Relaxed point defects in HfTi5C5 (C2/m)

Each is one defect in a periodic cell, named by the atoms that it adds and removes. Nearby atoms may have rearranged, and its site needn't be the most stable one. Unless it was free, the lattice is the bulk crystal's, which may come from another functional.

Nb in place of one Ti atom (C30Hf6NbTi29), relaxed in r2SCAN:
66
Lattice="-2.9369 6.596 -5.8984 -5.8739 0 -11.7967 -9.8128 0 -0.0032" pbc="T T T"
C -12.723 4.397 -15.671
Ti -14.69 4.39 -14.753
C -16.684 4.38 -13.823
Ti -6.963 2.196 -13.747
Ti -11.867 4.396 -13.749
C -8.776 2.197 -12.813
C -13.679 4.396 -12.815
Ti -13.701 2.2 -12.706
Ti -8.802 4.386 -12.695
Hf -10.78 2.198 -11.799
C -5.874 2.198 -11.795
C -10.781 4.396 -11.797
Hf -5.869 4.391 -11.79
Ti -12.759 0 -10.903
Ti -7.858 2.199 -10.892
Ti -12.759 4.397 -10.896
C -7.881 0 -10.782
C -12.784 2.201 -10.786
C -7.879 4.396 -10.779
Ti -14.598 2.21 -9.86
Ti -9.692 0 -9.85
C -4.896 0 -9.795
C -9.786 2.199 -9.773
Ti -9.691 4.396 -9.845
C -4.878 4.396 -9.77
Ti -6.874 0 -8.857
Ti -11.753 2.206 -8.855
Ti -6.86 4.4 -8.846
C -8.843 0 -7.925
Nb -4.019 0 -7.857
C -13.747 2.216 -7.924
Ti -8.931 2.2 -7.85
C -8.838 4.397 -7.925
Ti -4.026 4.4 -7.849
C -5.854 0 -6.911
C -10.742 2.2 -6.917
C -5.84 4.399 -6.915
Ti -10.76 0 -6.804
Ti -5.865 2.21 -6.796
Ti -10.765 4.396 -6.808
Hf -7.843 0 -5.898
C -2.932 0 -5.873
C -7.844 2.2 -5.899
Hf -2.933 2.205 -5.891
Hf -7.843 4.398 -5.901
C -2.937 4.398 -5.897
Ti -4.923 0 -4.979
Ti -9.822 2.199 -4.998
Ti -4.921 4.397 -4.994
C -9.846 0 -4.884
C -4.942 2.2 -4.88
C -9.847 4.395 -4.887
Ti -11.661 4.386 -3.961
Ti -11.657 0 -3.95
C -6.849 0 -3.873
Ti -6.754 2.2 -3.947
C -1.941 2.2 -3.872
Ti -8.826 0 -2.953
Ti -3.923 2.196 -2.948
C -10.809 0 -2.03
Ti -5.994 0 -1.953
C -5.901 2.199 -2.027
C -7.809 0 -1.023
Ti -2.924 0 -0.904
Hf -9.815 0 -0.01
C -4.91 0 -0.003

Nb in place of one C atom (C29Hf6NbTi30), relaxed in r2SCAN:
66
Lattice="-2.9369 6.596 -5.8984 -5.8739 0 -11.7967 -9.8128 0 -0.0032" pbc="T T T"
Ti -17.56 4.46 -15.713
C -12.713 4.448 -15.637
Ti -14.723 4.384 -14.7
C -11.766 2.25 -13.765
Ti -7.076 2.296 -13.777
C -6.895 4.422 -13.769
Ti -11.841 4.48 -13.713
C -8.791 2.225 -12.751
C -13.706 4.466 -12.795
Nb -13.596 2.294 -12.691
Ti -8.807 4.435 -12.651
C -10.785 0.031 -11.755
Hf -5.882 0.021 -11.766
C -10.782 4.432 -11.757
Hf -5.887 4.449 -11.751
Hf -10.779 2.225 -11.748
Ti -12.779 0.046 -10.852
Ti -12.801 4.372 -10.892
Ti -7.971 2.22 -10.777
C -7.881 0.059 -10.742
C -12.769 2.214 -10.697
C -7.865 4.413 -10.741
Ti -9.721 0.021 -9.794
Ti -9.662 4.38 -9.82
C -4.901 0.064 -9.733
Ti -14.565 2.217 -9.702
C -9.77 2.224 -9.741
C -4.906 4.394 -9.73
Ti -6.856 0.046 -8.812
Ti -11.759 2.274 -8.798
Ti -6.859 4.421 -8.812
Ti -11.776 5.664 -8.814
C -8.851 0.041 -7.873
C -3.944 2.225 -7.87
C -8.844 4.427 -7.877
Ti -4.031 0.02 -7.792
Ti -8.933 2.218 -7.791
Ti -4.085 4.377 -7.77
C -5.845 0.035 -6.858
C -10.765 2.225 -6.886
C -5.863 4.439 -6.859
Ti -10.773 0.028 -6.764
Ti -5.878 2.22 -6.744
Ti -10.751 4.385 -6.719
C -7.848 2.24 -5.862
Hf -7.856 4.443 -5.859
C -2.955 4.465 -5.851
Hf -7.857 0.035 -5.835
C -2.956 0 -5.844
Hf -2.949 2.223 -5.849
Ti -9.871 2.284 -4.998
Ti -4.924 0.03 -4.948
Ti -4.932 4.449 -4.946
C -9.833 0.038 -4.782
C -4.94 2.23 -4.846
C -9.857 4.441 -4.82
Ti -11.655 0.023 -3.91
Ti -6.731 2.302 -3.931
C -6.943 0.026 -3.796
C -1.981 2.245 -3.83
Ti -8.853 0.997 -2.894
Ti -3.963 2.239 -2.918
C -10.744 0.061 -2.012
Ti -6.011 0.007 -1.925
C -7.864 0.033 -1.045
Ti -2.939 0.05 -0.851

Cr in place of one Hf atom (C30CrHf5Ti30, net moment 1.7 μB), relaxed in r2SCAN:
66
Lattice="-2.9369 6.596 -5.8984 -5.8739 0 -11.7967 -9.8128 0 -0.0032" pbc="T T T"
C -12.718 4.4 -15.672
Ti -14.705 4.401 -14.749
C -16.682 4.396 -13.829
Ti -6.952 2.184 -13.739
Ti -11.872 4.394 -13.749
C -8.766 2.188 -12.811
C -13.686 4.393 -12.817
Ti -13.734 2.173 -12.694
Ti -8.794 4.393 -12.701
C -5.874 2.133 -11.797
Hf -10.78 2.192 -11.798
C -10.78 4.395 -11.798
Hf -5.874 4.374 -11.797
Ti -12.804 0 -10.899
Ti -7.827 2.173 -10.903
Ti -12.766 4.393 -10.895
C -7.807 0 -10.813
C -12.795 2.188 -10.786
C -7.875 4.393 -10.78
Ti -9.649 0 -9.863
Ti -14.609 2.184 -9.858
C -4.908 0 -9.825
C -9.781 2.196 -9.774
Ti -9.688 4.394 -9.847
C -4.879 4.396 -9.768
Ti -6.836 0 -8.884
Ti -11.768 2.195 -8.851
Ti -6.855 4.401 -8.847
C -8.832 0 -7.931
Ti -4.036 0 -7.866
C -13.745 2.2 -7.93
Ti -8.935 2.202 -7.851
C -8.843 4.4 -7.924
Ti -4.015 4.412 -7.841
C -5.838 0 -6.92
C -10.749 2.203 -6.919
C -5.829 4.408 -6.912
Ti -10.772 0 -6.801
Ti -5.857 2.203 -6.803
Ti -10.797 4.423 -6.795
Hf -7.843 0 -5.9
C -2.937 0 -5.898
C -7.843 2.201 -5.9
Hf -2.937 2.222 -5.898
Hf -7.843 4.404 -5.9
C -2.937 4.463 -5.898
Ti -4.915 0 -4.999
Ti -9.829 2.203 -4.997
Ti -4.89 4.423 -5.005
C -9.849 0 -4.88
C -4.938 2.203 -4.881
C -9.858 4.408 -4.888
Ti -11.672 4.412 -3.959
Ti -11.651 0 -3.934
C -6.855 0 -3.869
Ti -6.751 2.202 -3.949
C -1.942 2.2 -3.87
Ti -8.851 0 -2.916
Ti -3.919 2.195 -2.949
C -10.778 0 -1.975
C -5.906 2.196 -2.026
Ti -6.038 0 -1.937
C -7.88 0 -0.987
Ti -2.883 0 -0.901
C -4.906 0 -0.002
Cr 0 0 0

Cr in place of one Ti atom (C30CrHf6Ti29, net moment 2.3 μB), relaxed in r2SCAN:
66
Lattice="-2.9369 6.596 -5.8984 -5.8739 0 -11.7967 -9.8128 0 -0.0032" pbc="T T T"
C -12.715 4.401 -15.669
Ti -14.698 4.396 -14.747
C -16.682 4.401 -13.824
Ti -11.857 4.4 -13.752
Ti -6.961 2.201 -13.745
C -8.77 2.193 -12.806
C -13.676 4.399 -12.815
Ti -13.698 2.203 -12.701
Ti -8.798 4.397 -12.713
C -10.778 0.002 -11.791
Hf -5.871 0.002 -11.785
Hf -10.776 2.199 -11.795
C -5.873 2.199 -11.786
Hf -15.684 4.401 -11.8
C -10.773 4.401 -11.806
Ti -12.769 0.002 -10.886
Ti -7.848 2.203 -10.879
Ti -12.761 4.397 -10.894
C -7.867 0.002 -10.765
C -12.784 2.201 -10.78
C -7.877 4.407 -10.787
Ti -9.675 0.002 -9.839
C -4.87 0.002 -9.77
Ti -14.602 2.2 -9.843
C -9.778 2.199 -9.771
Ti -9.685 4.399 -9.848
C -4.878 4.406 -9.769
Cr -6.855 0.002 -8.847
Ti -11.761 2.204 -8.849
Ti -6.855 4.429 -8.847
C -8.839 0.002 -7.924
Ti -4.035 0.002 -7.855
C -13.745 2.199 -7.926
Ti -8.92 2.2 -7.854
C -8.832 4.405 -7.925
Ti -4.024 4.399 -7.846
C -5.843 0.002 -6.929
C -10.739 2.201 -6.917
C -5.833 4.407 -6.907
Ti -10.754 0.002 -6.812
Ti -5.861 2.203 -6.815
Ti -10.761 4.397 -6.803
C -12.744 0.002 -5.907
Hf -7.839 0.002 -5.909
Hf -12.747 2.199 -5.902
C -7.837 2.199 -5.907
Hf -7.839 4.401 -5.897
C -2.936 4.401 -5.888
Ti -4.928 0.002 -5.016
Ti -9.824 2.203 -4.996
Ti -4.912 4.397 -4.981
C -9.84 0.002 -4.883
C -4.94 2.193 -4.888
C -9.847 4.399 -4.882
Ti -11.652 0.002 -3.952
C -6.849 0.002 -3.877
Ti -6.748 2.201 -3.949
C -1.941 2.195 -3.871
Ti -11.666 4.4 -3.945
Ti -8.824 0.002 -2.95
Ti -3.918 2.171 -2.949
C -10.8 0.002 -2.024
C -5.895 2.195 -2.027
Ti -5.997 0.002 -1.949
C -7.809 0.002 -1.018
Ti -2.908 0.002 -0.881

Cr in place of one C atom (C29CrHf6Ti30, net moment 0.5 μB), relaxed in r2SCAN:
66
Lattice="-2.9369 6.596 -5.8984 -5.8739 0 -11.7967 -9.8128 0 -0.0032" pbc="T T T"
Ti -17.563 4.413 -15.717
C -12.75 4.394 -15.661
Ti -14.684 4.28 -14.752
C -6.958 4.538 -13.774
Ti -6.984 2.178 -13.734
Ti -11.883 4.392 -13.728
C -8.806 2.182 -12.798
C -13.697 4.384 -12.799
Ti -13.737 2.204 -12.681
Ti -8.855 4.283 -12.68
C -10.817 0 -11.794
Hf -5.902 0 -11.777
Hf -10.823 2.192 -11.785
C -5.905 2.198 -11.773
C -10.788 4.401 -11.802
Hf -5.903 4.402 -11.777
Ti -12.768 0 -10.918
Ti -7.897 2.188 -10.88
Ti -12.789 4.391 -10.876
C -7.948 0 -10.813
C -12.81 2.206 -10.77
C -7.898 4.391 -10.759
Ti -9.789 0 -9.829
Ti -14.627 2.183 -9.819
C -9.813 2.202 -9.762
Ti -9.705 4.398 -9.838
C -4.909 0 -9.693
C -4.892 4.389 -9.749
Ti -7.037 0 -8.938
Ti -11.747 2.316 -8.854
Ti -6.888 4.41 -8.838
Ti -12.967 0 -8.099
C -8.866 0 -7.909
C -4.021 2.058 -7.876
C -8.862 4.401 -7.915
Ti -8.946 2.204 -7.829
Ti -4.048 4.418 -7.835
Cr -5.075 0 -7.703
C -10.76 2.212 -6.901
C -5.869 4.414 -6.899
Ti -10.716 0 -6.755
Ti -5.918 2.313 -6.782
Ti -10.8 4.392 -6.783
C -12.71 0 -5.889
Hf -7.842 0 -5.886
C -7.852 2.195 -5.903
Hf -2.966 2.194 -5.879
Hf -7.886 4.404 -5.887
C -2.969 4.398 -5.875
Ti -9.852 2.205 -4.978
Ti -4.96 4.408 -4.981
C -9.806 0 -4.85
Ti -4.902 0 -4.873
C -4.961 2.205 -4.861
C -9.873 4.39 -4.871
Ti -11.648 0 -3.939
C -6.848 0 -3.876
Ti -6.768 2.198 -3.94
C -1.955 2.207 -3.851
Ti -8.831 0 -2.938
Ti -3.951 2.186 -2.94
C -1.018 0 -2.003
C -5.925 2.195 -2.016
Ti -6.024 0 -1.937
C -7.841 0 -1.012
Ti -2.956 0 -0.901
